Relaxed structures: P42/mnm MoO2(101) on Fm-3m HfO2(110)

2 cells of MoO2(101) on 3 of HfO2(110), with [010] along [001]; the film is strained by +2.6% and −4.7% in the plane and +0.6% along its normal. The learned potential PET-MAD placed the film on the substrate, for up to three pairs of terminations. DFT then relaxed up to 6 Å on each side of the interface, with the rest of the substrate held and the rest of the film rigid, and the same atoms of each slab alone.

The interface (33 Hf, 20 Mo and 106 O atoms), relaxed in r2SCAN+rVV10:
159
Lattice="0 5.0379 0 -10.6871 0 0 0 0 44.8" pbc="T T F"
O -8.905 1.212 7.096
O -5.343 1.212 7.096
O -1.781 1.212 7.096
O -8.905 3.824 7.093
O -5.343 3.824 7.093
O -1.781 3.824 7.093
Hf -7.124 5.034 7.351
Hf -3.561 5.034 7.351
Hf 0.001 5.034 7.351
Hf -8.904 2.517 8.748
Hf -5.342 2.517 8.748
Hf -1.779 2.517 8.748
O -10.686 1.262 8.92
O -7.124 1.262 8.92
O -3.561 1.262 8.92
O -10.685 3.763 8.919
O -7.123 3.763 8.919
O -3.56 3.763 8.919
O -8.905 1.262 10.7
O -5.343 1.262 10.7
O -1.78 1.262 10.7
O -8.905 3.783 10.7
O -5.343 3.783 10.7
O -1.781 3.783 10.7
Hf -7.126 0 10.772
Hf -3.563 0 10.772
Hf -0.001 0 10.772
O -7.125 1.26 12.486
O -3.562 1.26 12.486
O 0 1.26 12.486
Hf -8.906 2.519 12.486
Hf -5.343 2.519 12.486
Hf -1.781 2.519 12.486
O -7.125 3.779 12.486
O -3.562 3.779 12.486
O 0 3.779 12.486
Hf -7.125 0 14.267
Hf -3.562 0 14.267
Hf 0 0 14.267
O -8.906 1.26 14.267
O -5.343 1.26 14.267
O -1.781 1.26 14.267
O -8.906 3.779 14.267
O -5.343 3.779 14.267
O -1.781 3.779 14.267
O -7.125 1.26 16.048
O -3.562 1.26 16.048
O 0 1.26 16.048
Hf -8.906 2.519 16.048
Hf -5.343 2.519 16.048
Hf -1.781 2.519 16.048
O -7.125 3.779 16.048
O -3.562 3.779 16.048
O 0 3.779 16.048
Hf -7.125 0 17.829
Hf -3.562 0 17.829
Hf 0 0 17.829
O -8.906 1.26 17.829
O -5.343 1.26 17.829
O -1.781 1.26 17.829
O -8.906 3.779 17.829
O -5.343 3.779 17.829
O -1.781 3.779 17.829
O -7.125 1.26 19.61
O -3.562 1.26 19.61
O 0 1.26 19.61
Hf -8.906 2.519 19.61
Hf -5.343 2.519 19.61
Hf -1.781 2.519 19.61
O -7.125 3.779 19.61
O -3.562 3.779 19.61
O 0 3.779 19.61
Hf -7.14 0.01 21.32
O -1.787 1.055 21.292
Hf -0.028 0.001 21.383
O -8.98 1.113 21.368
O -5.26 1.122 21.425
Hf -3.536 4.968 21.407
O -8.629 3.578 21.513
O -5.548 3.595 21.451
O -1.804 3.596 21.464
O -7.145 1.13 23.066
O -10.507 3.852 23.1
O -3.408 1.327 23.193
O -0.107 1.345 23.155
Hf -5.329 2.315 23.204
O -3.795 3.85 23.162
Hf -8.883 2.437 23.338
Hf -1.765 2.556 23.288
O -6.996 3.459 23.924
O -1.768 3.939 24.675
Hf -0.05 0.01 24.819
O -5.371 0.887 24.778
O -8.899 0.96 24.755
Hf -3.427 0.076 24.898
Hf -7.167 5.032 25.142
O -1.68 1.374 25.244
O -9.38 3.439 25.325
O -4.302 3.252 25.6
O -3.257 0.173 26.933
O -6.007 4.611 26.949
O -0.42 4.739 26.875
O -8.376 0.119 27.02
Mo -9.558 3.666 27.337
Mo -4.351 3.597 27.409
Mo -1.619 1.116 27.58
Mo -6.931 1.115 27.846
O -10.618 2.158 27.924
O -5.298 2.099 28.087
O -8.016 2.676 28.068
O -2.707 2.698 28.12
O -9.828 4.534 29.128
O -1.899 0.099 29.225
O -4.5 4.503 29.199
O -7.177 0.03 29.387
Mo -0.231 1.065 29.682
Mo -5.471 1.012 29.987
Mo -2.809 3.581 30.03
Mo -8.196 3.538 30.052
O -9.284 2.014 30.538
O -1.198 2.574 30.492
O -3.868 2.063 30.552
O -6.576 2.527 30.56
O -0.513 0.095 31.544
O -5.887 0.021 31.648
O -8.602 4.584 31.68
O -3.237 4.596 31.666
Mo -9.65 1.055 32.217
Mo -4.306 1.055 32.217
Mo -6.977 3.574 32.218
Mo -1.634 3.574 32.218
O -7.979 1.991 32.95
O -2.636 1.991 32.95
O -10.652 2.632 32.957
O -5.309 2.632 32.957
O -9.66 0.121 34.013
O -4.316 0.121 34.013
O -6.985 4.507 34.014
O -1.642 4.507 34.014
Mo -7.969 0.989 34.754
Mo -2.626 0.989 34.754
Mo -10.64 3.634 34.756
Mo -5.296 3.634 34.756
O -6.364 2.071 35.289
O -1.02 2.071 35.289
O -9.037 2.551 35.285
O -3.694 2.551 35.285
O -8.349 0.012 36.51
O -3.006 0.012 36.51
O -5.675 4.612 36.519
O -0.331 4.612 36.519
Mo -6.785 1.196 36.921
Mo -1.442 1.196 36.921
Mo -9.457 3.424 36.919
Mo -4.114 3.424 36.919
O -10.558 2.126 37.652
O -5.214 2.126 37.652
O -7.882 2.501 37.651
O -2.538 2.501 37.651

The strained slab of P42/mnm MoO2(101) alone (20 Mo and 40 O atoms), relaxed in r2SCAN+rVV10:
60
Lattice="0 5.0379 0 -10.6871 0 0 0 0 24" pbc="T T F"
O -5.923 4.739 6.711
O -0.578 4.74 6.712
O -8.595 4.988 6.713
O -3.251 4.989 6.712
Mo -7.223 1.028 7.231
Mo -1.88 1.027 7.231
Mo -9.895 3.661 7.231
Mo -4.552 3.662 7.231
O -5.367 2.049 7.837
O -0.023 2.048 7.836
O -8.038 2.641 7.836
O -2.695 2.641 7.836
O -7.098 0.14 8.976
O -1.754 0.14 8.976
O -9.77 4.55 8.976
O -4.426 4.549 8.976
Mo -5.413 1.076 9.714
Mo -0.07 1.076 9.714
Mo -8.085 3.613 9.714
Mo -2.741 3.613 9.714
O -9.162 2.105 10.252
O -3.819 2.105 10.252
O -6.49 2.584 10.253
O -1.147 2.584 10.253
O -5.877 0.065 11.355
O -0.534 0.065 11.355
O -8.549 4.624 11.355
O -3.205 4.624 11.355
Mo -9.623 1.085 11.91
Mo -4.279 1.085 11.91
Mo -6.951 3.604 11.911
Mo -1.607 3.604 11.911
O -7.953 2.022 12.643
O -2.609 2.022 12.643
O -10.625 2.662 12.65
O -5.282 2.662 12.65
O -9.633 0.151 13.706
O -4.289 0.151 13.706
O -6.958 4.538 13.707
O -1.615 4.538 13.707
Mo -7.942 1.02 14.447
Mo -2.599 1.02 14.447
Mo -10.613 3.664 14.448
Mo -5.269 3.664 14.448
O -6.337 2.102 14.981
O -0.994 2.102 14.981
O -9.011 2.582 14.977
O -3.667 2.582 14.977
O -8.322 0.042 16.203
O -2.979 0.042 16.203
O -5.648 4.642 16.212
O -0.304 4.642 16.212
Mo -6.758 1.226 16.613
Mo -1.415 1.226 16.613
Mo -9.43 3.454 16.612
Mo -4.087 3.454 16.612
O -10.531 2.156 17.344
O -5.188 2.156 17.344
O -7.855 2.531 17.343
O -2.511 2.531 17.343
